Relaxed point defects in Ag2In2TeS3 (C2)

Each is one defect in a periodic cell, named by the atoms that it adds and removes. Nearby atoms may have rearranged, and its site needn't be the most stable one. Unless it was free, the lattice is the bulk crystal's, which may come from another functional.

One Ag vacancy (Ag15In16S24Te8), relaxed in r2SCAN+rVV10:
63
Lattice="-5.4583 0 10.8916 2.7291 -11.8606 -5.4458 18.4701 -23.7211 -10.9209" pbc="T T T"
S 15.949 -28.324 -12.38
Ag 14.17 -26.644 -11.649
Te 18.445 -31.162 -10.918
Te 18.445 -25.242 -10.911
Ag 16.234 -29.629 -10.193
Ag 16.27 -23.654 -10.105
S 14.47 -25.368 -9.452
In 12.551 -23.925 -8.774
S 17.107 -34.228 -8.229
S 17.085 -28.284 -8.209
S 10.59 -19.382 -8.176
In 15.161 -21.002 -7.589
In 8.6 -18.002 -7.581
In 15.177 -26.819 -7.519
S 13.256 -28.307 -6.891
S 13.22 -22.424 -6.886
Ag 11.44 -26.671 -6.192
Ag 11.445 -20.751 -6.195
Te 9.221 -22.273 -5.478
Te 9.238 -16.337 -5.462
Ag 13.758 -23.887 -4.791
Ag 13.549 -29.67 -4.736
Ag 7.013 -14.817 -4.725
S 11.797 -25.344 -4.032
S 11.74 -19.446 -4.005
S 5.234 -16.494 -4.027
S 5.23 -10.549 -3.994
In 9.846 -23.925 -3.357
In 9.846 -17.969 -3.319
In 3.259 -9.183 -3.274
S 7.876 -19.381 -2.743
S 7.85 -13.458 -2.733
S 1.356 -10.579 -2.581
In 12.419 -26.882 -2.157
In 12.425 -20.982 -2.141
In 5.903 -17.994 -2.138
In 5.834 -12.118 -2.125
S 10.504 -22.423 -1.46
S 3.871 -13.454 -1.482
S 3.981 -7.61 -1.439
Ag 8.721 -20.751 -0.756
Ag 2.186 -5.933 -0.786
Te 6.498 -22.265 -0.009
Te 6.478 -16.323 -0.014
Ag 4.248 -14.746 0.656
Ag 4.24 -8.951 0.765
S 9.022 -19.451 1.44
S 2.447 -10.604 1.381
S 2.506 -16.456 1.454
In 7.101 -17.999 2.09
In 0.628 -9.115 2.12
In 0.609 -3.173 2.147
S 5.135 -13.443 2.693
In 3.156 -12.025 3.277
S 1.263 -13.502 3.993
S 1.248 -7.565 3.995
Ag -0.541 -11.849 4.706
Ag -0.538 -5.884 4.716
Te -2.365 -1.371 5.34
Te -2.709 -7.488 5.477
Ag 1.544 -8.885 6.175
In -2.143 -3.078 7.492
S -4.071 -4.521 8.132
